Relaxed structures: amorphous Fe74B12Co9Sc5

A learned potential made each cell by melting and quenching, and DFT then relaxed it at 0 K.

A cell of the glass, with its volume free (12 B, 9 Co, 74 Fe and 5 Sc atoms), relaxed in r2SCAN:
100
Lattice="10.4912 0 0 0 10.4912 0 0 0 10.4912" pbc="T T T"
Fe 0.927 0.537 0.117
B 9.844 3.74 0.105
Fe 8.832 5.969 0.089
Co 2.303 7.086 0.105
Fe 3.328 10.422 0.262
Fe 2.965 4.605 0.483
Co 10.44 8.159 0.569
Fe 0.636 5.353 0.665
Fe 3.132 2.255 0.815
Co 5.464 9.47 0.807
Co 9.264 1.941 0.864
B 1.691 9.155 0.995
Fe 6.892 2.758 1.398
Fe 6.818 5.259 1.369
Sc 4.575 6.594 1.45
Fe 7.28 0.408 1.556
Sc 7.909 8.23 1.626
Fe 0.808 2.898 1.751
Fe 8.948 4.131 1.934
B 9.844 6.523 1.859
Co 4.701 3.875 2.235
Fe 3.406 8.919 2.225
Fe 2.2 0.433 2.319
Fe 4.819 0.839 2.265
Fe 1.466 7.29 2.325
Sc 10.076 10.389 2.669
Fe 2.352 4.876 2.81
Fe 5.635 8.627 3.138
B 6.501 1.671 3.241
Fe 8.53 2.05 3.183
Fe 8.172 5.938 3.23
Fe 2.884 2.46 3.356
Fe 0.065 5.222 3.378
Co 9.874 7.78 3.425
Fe 6.726 3.853 3.591
Fe 7.267 10.281 3.862
Fe 5.946 6.2 3.985
Fe 0.392 2.564 4.125
B 1.714 0.893 4.213
Fe 1.481 9.197 4.158
Co 4.917 2.236 4.408
Fe 4.093 4.436 4.495
Sc 3.408 7.245 4.463
Fe 7.869 7.988 4.619
Sc 4.027 10.371 4.636
Fe 8.849 3.869 4.825
B 9.313 6.23 4.907
Fe 0.87 6.857 4.928
Fe 1.669 4.338 5.178
Fe 9.207 1.146 5.344
Fe 6.98 1.69 5.421
Fe 9.689 9.275 5.523
Fe 5.818 8.227 5.646
Fe 2.495 2.188 5.836
B 7.711 9.992 5.789
Fe 0.9 0.354 5.929
Fe 6.105 3.89 5.863
Fe 7.507 5.874 5.953
Co 4.855 5.943 6.259
Fe 10.222 5.017 6.477
Fe 9.648 7.299 6.742
Co 4.642 1.941 6.824
Fe 0.076 2.526 6.771
Fe 2.316 6.042 6.771
Fe 1.427 8.314 6.757
Fe 5.92 10.402 6.819
Fe 3.659 4.077 6.957
Fe 2.941 10.271 7.006
Fe 8.246 3.369 7.202
Fe 3.942 8.083 7.219
Fe 7.631 8.502 7.26
B 1.56 3.782 7.402
Fe 8.365 0.479 7.553
Fe 6.087 6.791 7.899
Fe 5.996 4.32 8.098
B 5.704 8.807 8.147
Fe 10.474 9.993 8.15
Fe 6.518 1.944 8.348
Fe 8.269 5.855 8.274
Fe 1.92 1.323 8.38
B 2.543 7.203 8.533
Fe 4.51 0.096 8.721
Fe 10.144 4.431 8.734
Fe 0.39 6.928 8.847
Fe 1.973 5.14 8.91
Fe 9.592 1.94 9.014
Fe 3.739 2.896 9.005
Fe 4.206 5.822 9.036
Fe 2.005 9.154 9.144
Fe 8.891 8.214 9.212
Fe 6.901 10.022 9.431
Fe 4.256 8.238 9.62
B 6.675 5.518 9.714
Fe 7.829 3.654 9.816
Fe 1.229 3.006 9.87
Fe 6.636 7.571 9.943
B 7.653 1.44 10.162
Fe 5.285 4.029 10.435
Fe 9.129 10.278 10.361
Fe 5.464 1.488 10.483

A cell of the glass, with its volume free (12 B, 9 Co, 74 Fe and 5 Sc atoms), relaxed in r2SCAN:
100
Lattice="10.4931 0 0 0 10.4931 0 0 0 10.4931" pbc="T T T"
Fe 5.821 1.759 0.119
Fe 3.923 7.42 0.084
Fe 10.325 10.395 0.054
Co 8.163 0.876 0.255
B 3.423 9.537 0.313
Fe 8.025 8.95 0.394
Fe 3.472 4.984 0.469
Sc 7.84 3.434 0.584
Fe 5.922 5.465 0.588
Fe 5.516 9.516 0.637
Fe 0.171 2.417 0.704
Fe 3.051 2.641 0.86
Fe 8.191 6.37 0.957
Co 2.026 0.44 1.067
Fe 1.455 8.623 1.177
Fe 1.226 4.483 1.377
Fe 0.068 6.468 1.796
B 8.975 10.286 1.808
Fe 4.317 0.682 1.919
Fe 5.214 3.417 2.046
Fe 6.382 7.796 2.038
Fe 2.478 6.509 2.136
Co 3.609 8.73 2.133
Fe 6.928 0.22 2.218
Fe 9.403 8.341 2.228
Co 9.353 1.639 2.468
Fe 9.438 4.145 2.48
Fe 4.779 6.006 2.546
Fe 1.332 2.537 2.83
Fe 7.091 5.068 2.778
Co 3.078 4.274 2.881
Fe 0.447 10.359 2.93
B 2.449 0.798 2.994
B 5.319 9.529 2.963
B 8.886 6.163 3.112
Fe 1.596 8.11 3.629
B 5.392 0.696 3.653
Fe 3.819 2.176 3.792
Fe 0.572 5.321 3.853
Fe 8.593 9.879 3.888
Sc 7.416 2.261 4.044
Fe 4.48 7.828 4.101
Fe 3.571 10.076 4.312
Fe 9.858 7.51 4.413
Fe 10.24 2.941 4.545
Fe 2.949 6.05 4.508
Sc 5.254 4.427 4.742
Sc 7.09 7.167 4.736
Fe 6.399 9.762 4.837
Fe 1.743 1.272 4.95
Fe 2.101 3.799 4.991
Fe 8.382 4.765 5.022
Co 9.704 0.832 5.262
Fe 0.639 9.528 5.416
Fe 5.255 1.202 5.627
Fe 2.613 8.363 5.863
Fe 1.142 6.599 5.951
Fe 8.885 9.076 6.203
Fe 4.818 8.642 6.326
Fe 3.756 2.776 6.378
Fe 4.385 6.332 6.404
Fe 0.041 4.52 6.455
Fe 9.051 2.591 6.621
Fe 6.732 3.208 6.634
Fe 9.157 6.634 6.57
Co 7.556 0.59 6.675
Fe 1.315 2.578 7.105
Fe 2.684 4.828 7.148
B 5.688 10.257 7.145
Sc 2.929 0.2 7.219
B 4.93 4.262 7.309
Fe 6.691 5.774 7.299
Fe 6.912 8.523 7.403
Fe 10.438 0.516 7.61
Fe 0.466 8.47 7.803
Fe 5.352 1.609 8.014
B 5.173 7.391 7.969
Fe 8.566 4.491 8.091
Fe 2.911 7.41 8.066
Fe 0.553 5.992 8.295
Fe 8.798 9.532 8.634
Fe 7.792 1.923 8.67
Fe 8.613 6.967 8.846
Fe 4.532 9.171 8.766
Fe 9.993 2.7 8.934
Fe 3.655 3.089 8.863
Fe 6.24 3.771 8.925
Fe 4.776 5.608 8.881
B 2.755 5.52 9.059
Fe 6.578 10.326 9.124
Fe 1.625 1.442 9.375
Co 1.937 9.372 9.426
Fe 1.475 3.944 9.464
B 7.29 5.489 9.518
Fe 6.391 7.497 9.712
Fe 3.897 0.741 9.818
Fe 9.89 5.074 10.274
Fe 1.584 6.585 10.332
Co 10.154 7.879 10.253
B 4.973 3.663 10.483

A cell of the glass, with its volume free (12 B, 9 Co, 74 Fe and 5 Sc atoms), relaxed in r2SCAN:
100
Lattice="10.4996 0 0 0 10.4996 0 0 0 10.4996" pbc="T T T"
Fe 6.531 3.301 0.076
Sc 2.524 6.577 0.107
Fe 9.429 8.824 0.055
Fe 5.931 0.399 0.225
Co 8.506 5.077 0.169
Fe 4.238 2.225 0.316
Fe 5.079 7.866 0.344
Fe 0.459 4.597 0.537
Fe 3.684 9.867 0.527
Co 1.509 2.641 0.87
B 8.697 6.956 0.923
Fe 9.049 2.897 1.063
Fe 6.584 5.881 1.12
B 2.806 1.056 1.342
Sc 0.244 0.42 1.426
Fe 3.001 4.438 1.395
Fe 7.148 8.235 1.445
Fe 0.177 6.769 1.643
Co 1.503 8.66 1.584
Co 7.97 10.451 1.696
Fe 6.834 1.927 1.942
B 7.366 4.035 1.852
Fe 5.141 3.787 2.023
B 3.617 8.36 2.017
Fe 4.658 6.538 2.354
Fe 4.605 1.242 2.548
Fe 8.934 5.286 2.605
Fe 9.211 8.417 2.55
Fe 5.514 9.557 2.564
Fe 2.552 2.491 2.886
Fe 10.462 2.802 2.981
Fe 2.9 10.144 2.968
Fe 1.194 4.924 3.051
Fe 2.235 7.229 3.434
B 7.527 9.376 3.413
Fe 6.342 5.023 3.533
Fe 6.835 7.385 3.626
Fe 8.051 3.134 3.666
Fe 0.571 9.156 3.75
Co 9.211 0.191 3.801
Fe 6.916 0.889 4.119
Fe 10.245 6.718 4.148
Fe 4.238 8.336 4.175
Fe 1.034 0.996 4.296
Fe 5.41 2.781 4.329
Sc 3.671 4.937 4.296
B 4.629 10.49 4.45
Fe 9.974 4.402 4.787
Fe 3.367 1.555 4.971
Fe 1.533 3.255 5.034
Fe 8.79 8.48 5.086
Fe 6.203 9.293 5.169
Fe 9.545 1.992 5.306
Fe 2.406 9.775 5.279
Sc 7.83 5.621 5.535
Fe 5.498 6.85 5.644
Fe 1.559 5.585 5.717
Co 0.875 8.015 5.791
Fe 5.516 4.417 6.141
Fe 3.169 7.425 6.135
Co 7.903 0.179 6.152
Fe 10.333 10.153 6.173
Fe 5.437 1.231 6.266
Fe 7.381 2.749 6.331
Fe 3.52 3.265 6.701
Fe 10.001 6.33 6.678
Fe 4.303 9.571 6.794
Fe 7.302 8.006 7.03
Fe 9.603 3.796 7.11
Sc 1.427 1.669 7.185
B 6.352 9.955 7.178
B 7.004 4.483 7.627
Fe 1.892 9.432 7.584
Fe 9.141 1.432 7.673
Fe 3.503 5.412 7.719
Fe 9.926 8.348 7.939
Fe 5.813 6.229 7.998
Fe 1.542 7.022 7.963
Fe 1.116 4.67 8.142
Fe 8.444 5.758 8.257
Fe 6.652 1.275 8.441
Fe 5.366 3.425 8.42
Fe 8.088 9.796 8.432
Fe 4.185 1.14 8.522
Fe 3.814 7.748 8.588
Fe 8.115 3.261 8.922
Fe 0.014 0.001 8.956
Fe 5.621 9.256 8.964
B 3.432 9.734 8.95
B 9.829 4.477 9.22
Fe 2.79 3.473 9.332
B 6.811 5.041 9.41
Fe 0.072 2.484 9.472
Fe 10.255 6.604 9.628
Fe 7.532 7.444 9.579
Fe 2.149 0.846 9.782
Co 1.444 8.849 9.791
Fe 8.485 0.991 10.149
Co 4.691 5.038 10.199
B 7.406 9.494 10.344

A cell of the glass, with its volume free (12 B, 9 Co, 74 Fe and 5 Sc atoms), relaxed in r2SCAN:
100
Lattice="10.4982 0 0 0 10.4982 0 0 0 10.4982" pbc="T T T"
Fe 6.421 9.006 0.154
Co 5.444 6.41 0.421
Fe 8.858 8.44 0.448
B 5.744 4.249 0.63
B 4.505 8.12 0.826
Fe 2.557 9.121 0.824
Fe 6.233 0.999 0.867
Fe 9.916 6.261 0.908
Fe 9.383 3.667 1.023
Fe 7.485 5.332 1.148
B 7.282 7.371 1.078
Fe 4.454 2.755 1.189
Fe 0.475 1.991 1.427
Fe 3.253 4.889 1.439
Fe 1.594 6.787 1.455
B 2.322 2.957 1.643
Fe 2.937 1.005 1.77
Co 8.499 1.518 1.827
B 1.094 0.057 1.907
Fe 0.044 8.726 2.039
Fe 4.652 9.747 2.058
Fe 7.706 9.793 2.157
Fe 7.121 3.379 2.423
Fe 0.977 4.374 2.356
Fe 3.671 7.247 2.425
Co 5.223 5.011 2.621
B 4.98 1.317 2.658
Fe 6.035 7.719 2.68
B 6.77 1.216 2.842
Fe 8.608 7.362 2.791
Fe 9.15 4.999 3.009
Fe 2.063 9.302 3.278
Co 9.696 2.731 3.416
Fe 0.51 6.606 3.527
Fe 10.059 0.162 3.555
Fe 1.407 1.717 3.606
Fe 3.437 3.133 3.555
Fe 7 5.752 3.926
Fe 2.843 5.583 3.98
Fe 3.679 0.688 4.1
B 4.861 6.532 4.106
Fe 5.965 10.244 4.099
Fe 5.818 2.495 4.202
Fe 4.204 8.681 4.448
Fe 8.049 9.022 4.412
Fe 8.047 1.194 4.463
Fe 0.437 4.379 4.672
Fe 10.419 8.525 4.83
Fe 8.199 3.794 4.948
Fe 5.086 4.512 5.058
Fe 9.108 6.36 5.088
Fe 2.168 7.693 5.156
B 2.435 2.074 5.287
Fe 6.199 7.663 5.36
B 4.666 10.391 5.752
Fe 2.646 4.034 5.905
Fe 4.261 2.02 6.036
Sc 2.009 10.239 6.015
Sc 10.444 2.192 6.137
Fe 3.966 6.318 6.157
Fe 9.385 10.219 6.217
B 9.607 4.681 6.284
Fe 1.055 6.025 6.342
Fe 6.778 10.13 6.449
Fe 8.304 8.045 6.586
Sc 6.685 2.334 6.842
Sc 6.998 5.561 6.812
Co 4.304 8.668 6.853
Fe 4.681 4.128 7.428
Fe 0.236 8.328 7.4
Fe 9.397 6.246 7.648
Fe 4.575 0.307 7.805
Fe 8.657 3.649 7.836
Co 0.501 4.239 7.849
Fe 2.542 7.555 7.812
Fe 6.343 8.363 7.989
Fe 8.61 1.18 8.087
Fe 2.653 5.143 8.138
Fe 0.257 0.205 8.272
Sc 2.545 2.291 8.306
Fe 4.904 6.429 8.47
Fe 8.637 9.248 8.632
Fe 2.432 9.772 8.698
Fe 6.617 0.312 9.078
Fe 0.841 6.336 9.146
Co 6.522 4.607 9.244
Fe 5.294 2.481 9.331
Fe 10.283 2.485 9.373
B 9.556 7.33 9.396
Fe 4.436 8.739 9.393
Fe 7.508 6.848 9.484
Co 9.175 4.943 9.607
Co 4.091 4.497 9.817
Fe 0.582 8.679 9.96
Fe 7.677 2.639 10.053
Fe 4.115 0.487 10.206
Fe 3.073 6.788 10.165
Fe 1.446 0.655 10.329
Fe 1.352 4.275 10.409
Fe 9.234 0.335 10.494
